Relaxed point defects in Li3Ga2N3 (P3m1)

Each is one defect in a periodic cell, named by the atoms that it adds and removes. Nearby atoms may have rearranged, and its site needn't be the most stable one. Unless it was free, the lattice is the bulk crystal's, which may come from another functional.

N in place of one Ga atom (Ga23Li36N37, charge -3, atomic moments summing to 0.8 μB), loosely relaxed in r2SCAN:
96
Lattice="6.6134 0 -8.1393 -3.3067 5.7273 -8.1393 3.3067 5.7273 8.1393" pbc="T T T"
Li 3.187 5.654 -14.157
Li 1.953 6.571 -11.651
Li 3.37 4.115 -11.624
Li 4.906 6.632 -11.269
N 1.649 4.762 -10.895
N 5.062 4.744 -10.777
N 3.335 7.711 -10.81
Ga 0.047 5.654 -10.192
Ga 5.079 2.906 -10.129
Ga 4.94 8.67 -10.029
Li 3.31 5.715 -9.906
N 5.007 2.829 -8.157
N 1.708 2.922 -8.163
N 0.043 5.79 -8.249
N 4.94 8.585 -8.071
N 6.549 11.391 -8.067
N 3.414 5.704 -7.996
Ga -1.713 6.646 -7.83
Ga 4.954 0.923 -7.604
Ga 3.384 3.837 -7.572
Ga 0.019 3.93 -7.563
Ga 1.758 6.683 -7.565
Ga 6.608 9.53 -7.55
Ga 6.725 3.759 -7.546
Ga 5.011 6.661 -7.544
Ga 3.225 9.513 -7.52
Li 1.626 2.972 -6.073
Li 5.11 2.842 -6.04
Li 6.696 5.634 -6.04
Li 3.401 5.714 -5.954
Li 0.027 5.89 -6.01
Li 4.847 8.59 -6.008
N -1.823 6.566 -5.915
Li 1.505 8.517 -5.918
N 1.764 6.644 -5.68
N 6.711 3.769 -5.639
N 0.037 3.919 -5.648
N 3.246 9.527 -5.617
N 4.884 0.951 -5.55
N 3.388 3.745 -5.545
N 5.085 6.688 -5.508
N 6.589 9.478 -5.505
Li 6.814 1.925 -4.85
Li 5.094 4.719 -4.86
Li 1.673 4.83 -4.898
Li -1.538 4.932 -4.857
Ga 3.324 1.923 -4.823
N -1.092 6.995 -4.829
Li 3.193 7.625 -4.796
Ga 6.638 7.642 -4.787
Li 4.873 10.451 -4.84
Li 0.83 6.767 -4.019
Li -0.318 8.774 -4.032
Li 6.692 3.78 -3.672
Li 0.006 3.917 -3.681
Li 3.283 9.531 -3.669
Li 3.324 4.164 -3.498
Li 4.701 6.559 -3.47
N 3.333 1.929 -2.806
N 0.021 2.006 -2.775
N 5.051 4.738 -2.772
N 1.588 4.768 -2.756
N 8.192 4.714 -2.718
N 6.645 7.645 -2.745
N 3.342 7.771 -2.695
N 1.769 10.472 -2.714
N 0.019 7.647 -2.382
Ga 1.603 2.937 -2.072
Ga 5.047 2.919 -2.023
Ga 6.612 5.634 -2.007
Ga 1.702 8.63 -1.983
Ga 4.907 8.671 -1.997
Ga 0.092 5.677 -1.887
Li 3.122 5.896 -1.87
N 1.716 2.856 -0.131
N 4.943 2.87 -0.087
N 6.589 5.738 -0.029
N 1.679 8.648 0.033
N 0.073 5.707 0.066
N 3.315 5.84 0.094
Ga 4.952 6.735 0.538
Ga 3.344 3.928 0.556
Ga 1.701 6.746 0.6
Li 1.823 2.782 2.139
Li 6.549 5.644 2.104
Li 1.733 8.723 2.121
Li 3.345 5.824 2.172
N 3.317 3.947 2.444
N 1.632 6.779 2.629
N 5.026 6.79 2.587
Li 4.89 4.693 3.326
Li 1.715 4.756 3.253
Li 3.336 7.775 3.281
Li 1.939 6.519 4.671
Li 4.717 6.52 4.655
Li 3.312 5.448 6.244

Li in place of one N atom (Ga24Li37N35, charge +2), loosely relaxed in r2SCAN:
96
Lattice="6.6134 0 -8.1393 -3.3067 5.7273 -8.1393 3.3067 5.7273 8.1393" pbc="T T T"
N 3.305 5.712 -16.123
Li 3.31 5.708 -14.094
Li 3.318 4.069 -11.652
Li 1.919 6.457 -11.708
Li 4.725 6.522 -11.676
N 1.594 4.713 -10.901
N 5.02 4.737 -10.889
N 3.313 7.684 -10.919
Ga 5.055 2.912 -10.166
Ga 0.006 5.613 -10.167
Ga 4.913 8.607 -10.176
Li 3.324 5.684 -9.922
N 4.938 2.842 -8.204
N 0 5.755 -8.212
N 4.999 8.565 -8.216
N 3.31 5.738 -7.971
Ga 4.988 0.936 -7.6
Ga 0.007 3.835 -7.625
Ga 3.317 3.849 -7.607
Ga 6.597 3.821 -7.627
Ga -1.675 6.664 -7.603
Ga 1.66 6.667 -7.599
Ga 4.957 6.663 -7.602
Ga 3.372 9.5 -7.608
Ga 6.633 9.551 -7.601
Li 1.616 2.947 -6.071
Li 5.021 2.862 -6.119
Li -0.009 5.67 -6.112
Li 6.652 5.663 -6.109
Li 1.705 8.637 -6.095
Li 4.93 8.599 -6.086
Li 3.278 5.751 -5.953
N 0.009 3.833 -5.705
N 6.596 3.819 -5.694
N 3.318 9.529 -5.71
N 4.892 0.969 -5.582
N -1.604 6.712 -5.57
N 1.579 6.739 -5.584
N 5.042 6.702 -5.552
N 6.627 9.456 -5.571
N 3.325 3.756 -5.549
Li 5.004 4.748 -5.101
Li 6.599 1.964 -4.911
Li -1.592 4.731 -4.916
Li 1.585 4.762 -4.908
Li 3.311 7.703 -4.919
Li 4.91 10.431 -4.927
Ga 3.327 1.904 -4.844
Ga -0.023 7.634 -4.849
Ga 6.65 7.63 -4.85
Li 0.002 3.832 -3.711
Li 6.62 3.807 -3.697
Li 3.317 9.529 -3.711
Li 1.851 6.577 -3.585
Li 1.439 0.828 -3.506
Li 3.255 4.042 -3.506
Li 4.766 6.629 -3.513
Li 0.02 9.806 -3.518
N 3.311 1.887 -2.803
N 0.018 1.992 -2.76
N 8.224 4.727 -2.783
N 1.593 4.754 -2.751
N -0.005 7.64 -2.803
N 6.632 7.64 -2.802
N 3.306 7.694 -2.753
N 1.732 10.453 -2.774
Ga 5.016 2.689 -2.056
Ga 6.794 5.755 -2.056
Ga 1.571 2.914 -2.014
Ga -0.02 5.657 -2.03
Ga 1.717 8.64 -2.032
Ga 4.889 8.638 -2.013
Li 2.89 5.972 -1.74
Li 4.843 4.84 -0.87
N 1.644 2.849 -0.054
N 4.932 2.898 -0.094
N 0.015 5.745 -0.061
N 6.577 5.724 -0.094
N 1.658 8.569 -0.068
N 4.985 8.596 -0.053
N 3.353 5.702 0.13
Ga 3.225 3.793 0.611
Ga 1.678 6.677 0.56
Ga 4.95 6.758 0.61
Li 6.611 5.645 2.04
Li 1.732 8.628 2.031
Li 1.551 2.87 2.058
Li 3.33 5.721 2.204
N 3.292 3.747 2.58
N 1.628 6.709 2.563
N 5.033 6.731 2.581
Li 1.597 4.725 3.228
Li 5.035 4.737 3.246
Li 3.336 7.73 3.221
Li 1.991 6.544 4.568
Li 3.354 5.731 6.354

Li in place of one N atom (Ga24Li37N35, charge +4), relaxed in r2SCAN:
96
Lattice="6.6134 0 -8.1393 -3.3067 5.7273 -8.1393 3.3067 5.7273 8.1393" pbc="T T T"
N 3.302 5.702 -16.122
Li 3.327 5.68 -14.087
Li 1.95 6.396 -11.782
Li 3.313 4.049 -11.66
Li 4.721 6.527 -11.673
N 1.587 4.715 -10.895
N 5.027 4.746 -10.886
N 3.274 7.743 -10.935
Ga 5.083 2.944 -10.156
Ga -0.017 5.578 -10.16
Ga 4.908 8.611 -10.144
Li 3.327 5.607 -9.902
N 4.941 2.839 -8.198
N 1.681 2.893 -8.182
N -0.004 5.759 -8.21
N 4.999 8.553 -8.209
N 3.304 5.739 -7.961
Ga 5.018 0.948 -7.56
Ga -0.001 3.836 -7.613
Ga 3.325 3.847 -7.599
Ga 6.595 3.829 -7.625
Ga -1.681 6.661 -7.591
Ga 4.962 6.653 -7.602
Ga 3.38 9.485 -7.609
Ga 6.637 9.542 -7.596
Ga 1.648 6.634 -7.549
Li 5.022 2.861 -6.112
Li 1.622 2.958 -6.068
Li -0.039 5.668 -6.093
Li 6.669 5.672 -6.119
Li 1.688 8.645 -6.1
Li 4.933 8.587 -6.081
Li 3.27 5.759 -5.934
N 0.012 3.838 -5.699
N 6.595 3.823 -5.69
N 3.31 9.524 -5.722
N 4.9 0.955 -5.585
N -1.617 6.714 -5.561
N 1.566 6.742 -5.577
N 6.629 9.448 -5.565
N 3.332 3.754 -5.532
N 5.049 6.701 -5.54
Li 4.995 4.764 -5.222
Ga 3.336 1.886 -4.862
Li 6.591 1.951 -4.945
Li -1.593 4.726 -4.899
Li 1.567 4.781 -4.921
Ga 6.678 7.624 -4.868
Li 3.285 7.71 -4.94
Li 4.905 10.404 -4.948
Ga -0.04 7.64 -4.846
Li 6.68 3.772 -3.756
Li 0.01 3.832 -3.719
Li 3.312 9.524 -3.726
Li 3.145 3.967 -3.566
Li 1.851 6.58 -3.596
Li 4.771 6.763 -3.575
Li 1.454 0.838 -3.515
Li 0.003 9.798 -3.53
N 3.294 1.904 -2.804
N 0.017 1.991 -2.753
N 8.155 4.733 -2.795
N 6.617 7.643 -2.8
N -0.034 7.657 -2.797
N 1.71 10.453 -2.773
N 1.601 4.76 -2.738
N 3.303 7.693 -2.747
Ga 1.548 2.921 -1.987
Ga -0.023 5.676 -2.022
Ga 1.698 8.644 -2.028
Ga 4.866 8.654 -1.986
Ga 4.974 2.35 -1.921
Ga 7.072 5.964 -1.921
Li 2.815 6.024 -1.712
Li 4.856 4.833 -0.849
N 4.92 2.92 -0.108
N 0.024 5.748 -0.058
N 6.554 5.716 -0.105
N 1.657 8.573 -0.071
N 1.633 2.844 -0.044
N 3.368 5.705 0.11
Ga 3.2 3.809 0.614
Ga 1.689 6.688 0.559
Ga 4.941 6.784 0.613
Li 6.604 5.635 2.031
Li 1.741 8.636 2.031
Li 1.545 2.869 2.056
Li 3.349 5.724 2.195
N 3.283 3.751 2.579
N 1.647 6.709 2.551
N 5.04 6.732 2.58
Li 1.601 4.745 3.188
Li 5.026 4.736 3.246
Li 3.357 7.743 3.202
Li 2.061 6.543 4.492
Li 3.43 5.759 6.367

Li in place of one N atom (Ga24Li37N35, charge -2), loosely relaxed in r2SCAN:
96
Lattice="6.6134 0 -8.1393 -3.3067 5.7273 -8.1393 3.3067 5.7273 8.1393" pbc="T T T"
Li 3.346 5.711 -14.113
Li 1.975 6.506 -11.652
Li 4.764 6.541 -11.658
Li 3.339 4.053 -11.647
N 1.65 4.647 -10.932
N 3.411 7.704 -10.946
N 5.001 4.748 -10.848
Ga 0.103 5.537 -10.217
Ga 4.943 8.635 -10.173
Ga 4.999 2.906 -10.103
Li 3.362 5.685 -9.901
N 4.772 2.808 -8.157
N 0.113 5.693 -8.232
N 1.727 8.51 -8.243
N 4.95 8.586 -8.193
N 6.554 5.921 -8.15
N 6.506 11.339 -7.968
N 3.34 5.688 -7.932
Ga -1.811 6.682 -7.835
Ga 6.508 3.886 -7.702
Ga 4.937 0.918 -7.59
Ga 0.018 3.816 -7.596
Ga 4.909 6.72 -7.554
Ga 3.304 9.533 -7.628
Ga 6.585 9.505 -7.567
Ga 3.249 3.812 -7.538
Ga 1.745 6.635 -7.529
Li -0.054 5.699 -6.155
Li 1.638 8.693 -6.165
Li 5.014 2.877 -6.133
Li 6.579 5.669 -6.108
Li 4.882 8.624 -6.051
Li 1.596 2.898 -5.992
Li 3.317 5.686 -5.872
N 6.599 3.825 -5.756
N 0.004 3.832 -5.663
N 3.286 9.545 -5.697
N 4.928 0.962 -5.578
N -1.603 6.724 -5.586
N 3.295 3.729 -5.492
N 1.58 6.732 -5.545
N 4.986 6.72 -5.516
N 6.612 9.445 -5.532
Li 6.654 1.977 -4.96
Li -1.555 4.745 -4.857
Ga -0.038 7.684 -4.874
Li 3.245 7.701 -4.91
Li 4.921 10.461 -4.905
Ga 3.375 1.876 -4.789
Li 4.976 4.676 -4.843
Li 1.568 4.767 -4.831
Ga 6.592 7.612 -4.799
Li 6.68 3.826 -3.751
Li 3.318 9.495 -3.727
Li 0.061 3.781 -3.577
Li 4.667 6.499 -3.5
Li 8.485 6.549 -3.475
Li 1.821 6.574 -3.471
Li 3.157 3.9 -3.251
Li 1.53 1.045 -3.224
N 3.581 1.751 -2.818
N 5.04 4.702 -2.756
N 8.201 4.742 -2.752
N 6.578 7.598 -2.771
N 0.01 7.689 -2.799
N -0.07 2.001 -2.68
N 1.533 4.788 -2.67
N 3.289 7.705 -2.745
N 1.752 10.471 -2.744
Ga 5.175 2.876 -2.09
Ga 6.602 5.639 -2.021
Ga -0.026 5.672 -1.961
Ga 1.72 8.647 -2.014
Ga 4.904 8.58 -2.024
Li 3.245 5.754 -1.756
Ga 1.249 3.083 -1.311
Li 3.329 1.911 -0.886
N 6.576 5.726 -0.051
N 1.638 8.625 -0.042
N 4.958 8.593 -0.048
N 3.331 5.896 0.2
Ga 3.203 3.976 0.337
Ga 1.647 6.733 0.573
Ga 4.974 6.735 0.59
Li 1.597 2.896 1.878
Li 6.609 5.652 2.05
Li 1.717 8.633 2.097
Li 3.328 5.744 2.193
N 3.287 3.79 2.56
N 1.578 6.723 2.609
N 5.056 6.737 2.629
Li 1.605 4.738 3.172
Li 5.025 4.809 3.297
Li 3.316 7.688 3.318
Li 3.32 4.137 4.627
Li 3.276 5.745 6.365

Li in place of one N atom (Ga24Li37N35, charge -4), loosely relaxed in r2SCAN:
96
Lattice="6.6134 0 -8.1393 -3.3067 5.7273 -8.1393 3.3067 5.7273 8.1393" pbc="T T T"
Li 3.419 5.764 -14.115
Li 2.01 6.483 -11.659
Li 3.356 4.035 -11.646
Li 4.757 6.532 -11.551
N 1.669 4.623 -10.948
N 3.414 7.709 -10.886
N 4.994 4.736 -10.806
Ga 0.131 5.539 -10.224
Ga 5.028 2.9 -10.103
Ga 4.944 8.642 -10.13
Li 3.348 5.659 -9.881
N 0.163 5.71 -8.268
N 1.707 8.499 -8.262
N 4.813 2.772 -8.17
N 4.959 8.586 -8.16
N 6.596 5.881 -8.148
N 6.528 11.388 -7.978
N 3.356 5.675 -7.925
Ga 6.766 3.74 -7.672
Ga 4.924 0.897 -7.597
Ga 3.29 3.788 -7.557
Ga 0.031 3.866 -7.615
Ga 4.943 6.686 -7.57
Ga 3.263 9.505 -7.631
Ga 6.599 9.552 -7.573
Ga 1.744 6.647 -7.541
Li 5.067 2.879 -6.165
Li -0.145 5.785 -6.201
Li 1.531 8.735 -6.187
Li 6.587 5.623 -6.13
Li 4.882 8.622 -6.083
Li 1.595 2.906 -5.997
Li 3.32 5.678 -5.887
N 6.608 3.816 -5.672
N -0.005 3.859 -5.697
N 3.272 9.536 -5.703
N 4.938 0.942 -5.601
N 1.581 6.75 -5.562
N 3.31 3.718 -5.514
N 4.987 6.713 -5.53
N 6.613 9.452 -5.537
N -1.595 6.703 -5.314
Li 3.223 7.712 -4.96
Li 6.663 1.968 -4.882
Li 1.518 4.832 -4.888
Li 4.939 10.458 -4.93
Ga 3.403 1.863 -4.818
Li 4.995 4.665 -4.845
Li -1.552 4.779 -4.821
Ga 6.588 7.606 -4.82
Ga -0.025 7.68 -4.745
Li 0.014 3.808 -3.66
Li 6.682 3.821 -3.709
Li 3.327 9.487 -3.728
Li 4.658 6.505 -3.517
Li 8.432 6.539 -3.497
Li 1.844 6.612 -3.498
Li 1.523 1.029 -3.286
Li 3.149 3.931 -3.334
N 3.671 1.697 -2.887
N -0.147 1.995 -2.84
N 5.02 4.705 -2.762
N 1.494 4.865 -2.841
N 6.552 7.581 -2.784
N 8.181 4.757 -2.693
N 0.033 7.7 -2.68
N 3.291 7.71 -2.745
N 1.777 10.479 -2.719
Ga 5.155 2.872 -2.086
Ga 6.574 5.642 -2.006
Ga -0.003 5.668 -1.958
Ga 4.912 8.566 -2.027
Ga 1.726 8.651 -1.989
Li 3.24 5.71 -1.774
Ga 1.317 3.079 -1.638
Li 3.297 1.904 -0.947
N 4.963 8.581 -0.05
N 6.547 5.707 -0.043
N 1.65 8.649 -0.025
N 3.298 5.848 0.189
Ga 1.4 1.253 0.282
Ga 2.929 3.898 0.3
Ga 1.649 6.741 0.571
Ga 4.934 6.709 0.587
Li 6.591 5.635 2.041
Li 1.657 2.865 2.099
Li 1.716 8.655 2.078
Li 3.324 5.647 2.192
N 1.567 6.721 2.591
N 5.051 6.731 2.622
N 3.31 3.8 2.827
Li 1.609 4.738 3.242
Li 5.008 4.778 3.345
Li 3.282 7.666 3.271
Li 3.318 4.167 4.73
Li 3.3 5.82 6.366

Li in place of one N atom (Ga24Li37N35, charge +3, atomic moments summing to 0.5 μB), loosely relaxed in r2SCAN:
96
Lattice="6.6134 0 -8.1393 -3.3067 5.7273 -8.1393 3.3067 5.7273 8.1393" pbc="T T T"
N 3.302 5.702 -16.122
Li 3.316 5.696 -14.09
Li 3.318 4.057 -11.656
Li 1.932 6.418 -11.749
Li 4.721 6.523 -11.677
N 1.59 4.71 -10.902
N 5.022 4.744 -10.889
N 3.29 7.709 -10.923
Ga 5.074 2.933 -10.161
Ga -0.009 5.587 -10.163
Ga 4.914 8.607 -10.159
Li 3.323 5.647 -9.912
N 4.938 2.845 -8.2
N 1.68 2.876 -8.19
N -0.01 5.759 -8.211
N 4.991 8.562 -8.214
N 3.31 5.742 -7.967
Ga 5.008 0.948 -7.575
Ga 0.008 3.836 -7.62
Ga 3.316 3.849 -7.603
Ga 6.598 3.822 -7.621
Ga 1.65 6.642 -7.569
Ga -1.683 6.668 -7.596
Ga 4.964 6.659 -7.6
Ga 3.374 9.495 -7.608
Ga 6.636 9.541 -7.6
Li 5.02 2.864 -6.115
Li 1.618 2.954 -6.074
Li -0.023 5.669 -6.103
Li 6.66 5.667 -6.113
Li 1.697 8.64 -6.095
Li 4.931 8.593 -6.084
Li 3.273 5.755 -5.945
N 0.01 3.836 -5.704
N 6.594 3.822 -5.686
N 3.314 9.527 -5.718
N 4.894 0.963 -5.582
N -1.612 6.714 -5.565
N 1.572 6.741 -5.58
N 6.628 9.453 -5.571
N 3.327 3.756 -5.541
N 5.044 6.702 -5.546
Li 4.997 4.757 -5.151
Ga 3.327 1.898 -4.854
Li 6.594 1.962 -4.924
Li -1.593 4.729 -4.911
Li 1.58 4.768 -4.912
Ga -0.032 7.636 -4.85
Ga 6.662 7.628 -4.862
Li 3.302 7.705 -4.926
Li 4.907 10.415 -4.938
Li 0.005 3.834 -3.716
Li 6.626 3.803 -3.709
Li 3.312 9.526 -3.72
Li 1.846 6.58 -3.589
Li 1.449 0.834 -3.511
Li 3.218 4.013 -3.526
Li 4.771 6.676 -3.534
Li 0.012 9.802 -3.528
N 3.308 1.887 -2.8
N 0.021 1.993 -2.758
N 8.193 4.734 -2.786
N 6.634 7.64 -2.799
N -0.025 7.65 -2.803
N 3.303 7.694 -2.751
N 1.718 10.453 -2.777
N 1.596 4.757 -2.744
Ga 4.984 2.491 -1.978
Ga 1.563 2.918 -2.001
Ga -0.022 5.666 -2.027
Ga 6.958 5.884 -1.979
Ga 1.707 8.643 -2.032
Ga 4.878 8.642 -2.002
Li 2.855 5.996 -1.73
Li 4.851 4.835 -0.888
N 4.927 2.901 -0.101
N 0.019 5.74 -0.06
N 6.571 5.724 -0.101
N 1.663 8.573 -0.071
N 1.643 2.851 -0.049
N 3.36 5.706 0.118
Ga 3.214 3.805 0.611
Ga 1.679 6.683 0.557
Ga 4.943 6.771 0.61
Li 6.608 5.641 2.036
Li 1.738 8.631 2.029
Li 1.546 2.871 2.059
Li 3.337 5.723 2.2
N 3.287 3.75 2.577
N 1.638 6.709 2.556
N 5.036 6.731 2.577
Li 1.596 4.733 3.212
Li 5.03 4.738 3.243
Li 3.349 7.738 3.21
Li 2.034 6.549 4.524
Li 3.39 5.746 6.36

Li in place of one N atom (Ga24Li37N35, charge +1, atomic moments summing to 0.7 μB), loosely relaxed in r2SCAN:
96
Lattice="6.6134 0 -8.1393 -3.3067 5.7273 -8.1393 3.3067 5.7273 8.1393" pbc="T T T"
N 3.305 5.712 -16.123
Li 3.308 5.717 -14.094
Li 1.91 6.473 -11.68
Li 4.73 6.537 -11.662
Li 3.326 4.082 -11.64
N 1.588 4.718 -10.897
N 5.04 4.756 -10.891
N 3.311 7.677 -10.903
Ga 5.051 2.93 -10.175
Ga -0.014 5.612 -10.179
Ga 4.892 8.623 -10.173
Li 3.325 5.716 -9.921
N 4.944 2.849 -8.203
N 0 5.75 -8.213
N 4.997 8.564 -8.209
N 3.319 5.735 -7.966
Ga 4.98 0.933 -7.607
Ga 0.013 3.83 -7.629
Ga 3.321 3.845 -7.601
Ga 6.605 3.816 -7.623
Ga -1.676 6.662 -7.604
Ga 1.668 6.674 -7.608
Ga 4.965 6.666 -7.598
Ga 3.36 9.508 -7.612
Ga 6.632 9.552 -7.605
Li 1.615 2.93 -6.078
Li 5.021 2.86 -6.109
Li 0.001 5.667 -6.117
Li 6.649 5.666 -6.097
Li 1.714 8.627 -6.096
Li 4.931 8.606 -6.09
Li 3.287 5.744 -5.95
N 0.012 3.829 -5.707
N 6.6 3.819 -5.69
N 3.321 9.528 -5.703
N 4.895 0.971 -5.575
N -1.597 6.714 -5.572
N 1.586 6.729 -5.579
N 6.632 9.469 -5.581
N 3.323 3.746 -5.545
N 5.047 6.708 -5.548
Li 5.011 4.742 -5.053
Li 6.6 1.966 -4.895
Li -1.586 4.74 -4.912
Li 1.591 4.753 -4.908
Li 3.318 7.701 -4.915
Li 4.912 10.439 -4.916
Ga 3.315 1.884 -4.835
Ga -0.014 7.63 -4.847
Ga 6.654 7.651 -4.841
Li 0.007 3.833 -3.708
Li 6.613 3.813 -3.681
Li 3.316 9.524 -3.707
Li 1.856 6.572 -3.585
Li 3.256 4.029 -3.499
Li 4.771 6.625 -3.503
Li 0.011 9.8 -3.515
N 3.242 1.8 -2.815
N 0.01 1.996 -2.762
N 1.595 4.749 -2.754
N 8.233 4.734 -2.766
N -0.002 7.636 -2.803
N 3.31 7.694 -2.755
N 6.68 7.741 -2.817
N 1.718 10.434 -2.77
Ga 4.959 2.761 -2.114
Ga 6.706 5.768 -2.115
Ga 1.578 2.89 -2.025
Ga -0.01 5.664 -2.033
Ga 1.711 8.63 -2.037
Ga 4.912 8.641 -2.025
Li 2.904 5.958 -1.752
Li 4.83 4.844 -0.946
N 1.655 2.844 -0.057
N 4.944 2.875 -0.076
N 0.021 5.74 -0.059
N 6.595 5.725 -0.079
N 1.661 8.566 -0.07
N 4.99 8.595 -0.058
N 3.358 5.698 0.124
Ga 3.25 3.784 0.598
Ga 1.684 6.671 0.559
Ga 4.966 6.744 0.597
Li 6.616 5.64 2.04
Li 1.734 8.631 2.027
Li 1.559 2.875 2.059
Li 3.33 5.714 2.197
N 3.295 3.741 2.578
N 1.627 6.712 2.562
N 5.025 6.72 2.571
Li 1.597 4.729 3.243
Li 5.033 4.729 3.247
Li 3.332 7.722 3.227
Li 4.736 6.541 4.641
Li 1.968 6.551 4.593
Li 3.323 5.714 6.351

Li in place of one N atom (Ga24Li37N35, charge -1, atomic moments summing to 0.7 μB), relaxed in r2SCAN:
96
Lattice="6.6134 0 -8.1393 -3.3067 5.7273 -8.1393 3.3067 5.7273 8.1393" pbc="T T T"
Li 3.315 5.707 -14.09
Li 3.324 4.059 -11.651
Li 4.749 6.541 -11.66
Li 1.958 6.511 -11.646
N 1.641 4.653 -10.921
N 4.998 4.749 -10.864
N 3.402 7.709 -10.944
Ga 0.087 5.538 -10.223
Ga 4.937 8.641 -10.174
Ga 4.971 2.909 -10.109
Li 3.353 5.687 -9.903
N 4.763 2.813 -8.163
N 0.078 5.718 -8.223
N 6.552 5.921 -8.159
N 1.695 8.531 -8.235
N 4.957 8.597 -8.196
N 6.552 11.386 -7.958
N 3.327 5.698 -7.936
Ga 6.498 3.883 -7.73
Ga -1.732 6.643 -7.678
Ga 4.944 0.929 -7.59
Ga 0.005 3.813 -7.597
Ga 4.909 6.723 -7.556
Ga 3.309 9.542 -7.627
Ga 6.595 9.524 -7.574
Ga 3.239 3.815 -7.542
Ga 1.735 6.642 -7.526
Li 5.008 2.885 -6.138
Li -0.011 5.675 -6.109
Li 6.581 5.667 -6.118
Li 4.891 8.629 -6.061
Li 1.679 8.667 -6.122
Li 1.592 2.889 -6.012
Li 3.324 5.688 -5.878
N 6.607 3.821 -5.778
N 0.001 3.828 -5.665
N 3.293 9.545 -5.697
N 4.923 0.967 -5.574
N -1.592 6.719 -5.591
N 3.292 3.731 -5.497
N 1.587 6.725 -5.536
N 4.993 6.72 -5.522
N 6.613 9.453 -5.541
Li 6.636 1.978 -4.956
Li -1.576 4.735 -4.873
Li 4.983 4.683 -4.854
Ga -0.019 7.672 -4.855
Li 3.27 7.692 -4.902
Li 4.91 10.46 -4.899
Ga 3.366 1.879 -4.796
Li 1.589 4.745 -4.835
Ga 6.596 7.614 -4.807
Li 6.68 3.83 -3.756
Li 3.317 9.489 -3.725
Li 0.026 3.802 -3.616
Li 4.681 6.503 -3.5
Li 1.845 6.558 -3.464
Li 8.494 6.555 -3.47
Li 1.523 1.022 -3.271
Li 3.176 3.912 -3.286
N 3.551 1.766 -2.814
N 5.043 4.707 -2.761
N 8.208 4.746 -2.757
N 6.587 7.606 -2.776
N 0.007 7.678 -2.804
N -0.052 2.009 -2.669
N 1.535 4.776 -2.665
N 3.292 7.698 -2.742
N 1.745 10.467 -2.747
Ga 5.168 2.886 -2.096
Ga 6.609 5.64 -2.024
Ga -0.042 5.694 -1.97
Ga 1.724 8.641 -2.016
Ga 4.901 8.581 -2.02
Li 3.267 5.736 -1.753
Ga 1.158 3.156 -1.441
Li 3.309 1.915 -0.902
N 6.585 5.728 -0.054
N 1.639 8.616 -0.045
N 4.938 8.587 -0.045
N 3.319 5.831 0.201
Ga 3.282 3.919 0.454
Ga 1.647 6.717 0.57
Ga 4.963 6.714 0.581
Li 1.595 2.905 1.926
Li 6.611 5.655 2.049
Li 1.714 8.626 2.087
Li 3.324 5.754 2.208
N 3.3 3.776 2.558
N 1.584 6.724 2.608
N 5.047 6.731 2.623
Li 1.603 4.751 3.179
Li 5.033 4.805 3.292
Li 3.318 7.693 3.31
Li 3.321 4.139 4.629
Li 3.299 5.748 6.375

Li in place of one N atom (Ga24Li37N35, charge -3, atomic moments summing to 0.7 μB), loosely relaxed in r2SCAN:
96
Lattice="6.6134 0 -8.1393 -3.3067 5.7273 -8.1393 3.3067 5.7273 8.1393" pbc="T T T"
Li 3.376 5.729 -14.11
Li 1.992 6.494 -11.655
Li 3.344 4.043 -11.647
Li 4.758 6.536 -11.61
N 1.658 4.636 -10.936
N 3.413 7.708 -10.918
N 4.994 4.743 -10.83
Ga 0.114 5.543 -10.216
Ga 4.944 8.639 -10.153
Ga 5.004 2.902 -10.107
Li 3.353 5.671 -9.893
N 4.795 2.789 -8.165
N 0.124 5.706 -8.243
N 6.578 5.9 -8.151
N 1.715 8.509 -8.249
N 4.953 8.582 -8.177
N 6.52 11.357 -7.969
N 3.342 5.684 -7.93
Ga 6.636 3.814 -7.706
Ga 4.934 0.906 -7.595
Ga 0.022 3.843 -7.604
Ga 4.926 6.699 -7.565
Ga 3.284 9.521 -7.63
Ga 6.592 9.521 -7.571
Ga 3.272 3.8 -7.548
Ga 1.737 6.644 -7.537
Li 5.041 2.877 -6.156
Li -0.09 5.736 -6.168
Li 1.594 8.711 -6.17
Li 6.584 5.645 -6.127
Li 4.882 8.62 -6.07
Li 1.597 2.903 -5.993
Li 3.317 5.683 -5.88
N 0 3.845 -5.678
N 6.611 3.816 -5.732
N 3.281 9.54 -5.699
N 4.935 0.952 -5.59
N 1.582 6.741 -5.551
N 3.305 3.724 -5.503
N 4.987 6.713 -5.525
N 6.612 9.446 -5.534
N -1.599 6.708 -5.444
Li 6.656 1.968 -4.925
Li 4.988 4.671 -4.851
Li 1.547 4.798 -4.856
Li 3.237 7.707 -4.932
Li 4.929 10.457 -4.917
Ga 3.393 1.87 -4.802
Li -1.557 4.761 -4.842
Ga 6.589 7.607 -4.811
Ga -0.027 7.681 -4.807
Li 6.682 3.82 -3.735
Li 3.322 9.494 -3.724
Li 0.029 3.8 -3.624
Li 4.662 6.502 -3.508
Li 8.455 6.542 -3.489
Li 1.836 6.595 -3.483
Li 1.526 1.042 -3.254
Li 3.151 3.913 -3.29
N 3.636 1.72 -2.855
N -0.12 1.997 -2.77
N 5.031 4.702 -2.764
N 1.51 4.836 -2.764
N 6.561 7.588 -2.779
N 8.19 4.749 -2.725
N 0.022 7.699 -2.742
N 3.29 7.709 -2.743
N 1.764 10.478 -2.733
Ga 5.164 2.873 -2.087
Ga 6.587 5.639 -2.014
Ga -0.019 5.675 -1.963
Ga 4.907 8.574 -2.023
Ga 1.722 8.652 -2.002
Li 3.243 5.73 -1.76
Ga 1.27 3.081 -1.498
Li 3.292 1.927 -0.914
N 6.565 5.716 -0.048
N 1.646 8.634 -0.034
N 4.959 8.59 -0.047
N 3.321 5.874 0.202
Ga 1.459 1.086 0.315
Ga 3.082 3.94 0.352
Ga 1.651 6.736 0.572
Ga 4.959 6.726 0.591
Li 1.633 2.872 1.999
Li 6.602 5.644 2.048
Li 1.717 8.642 2.088
Li 3.33 5.708 2.202
N 1.572 6.721 2.601
N 5.056 6.736 2.629
N 3.303 3.799 2.696
Li 1.607 4.74 3.202
Li 5.018 4.794 3.321
Li 3.299 7.681 3.298
Li 3.319 4.154 4.671
Li 3.286 5.782 6.367
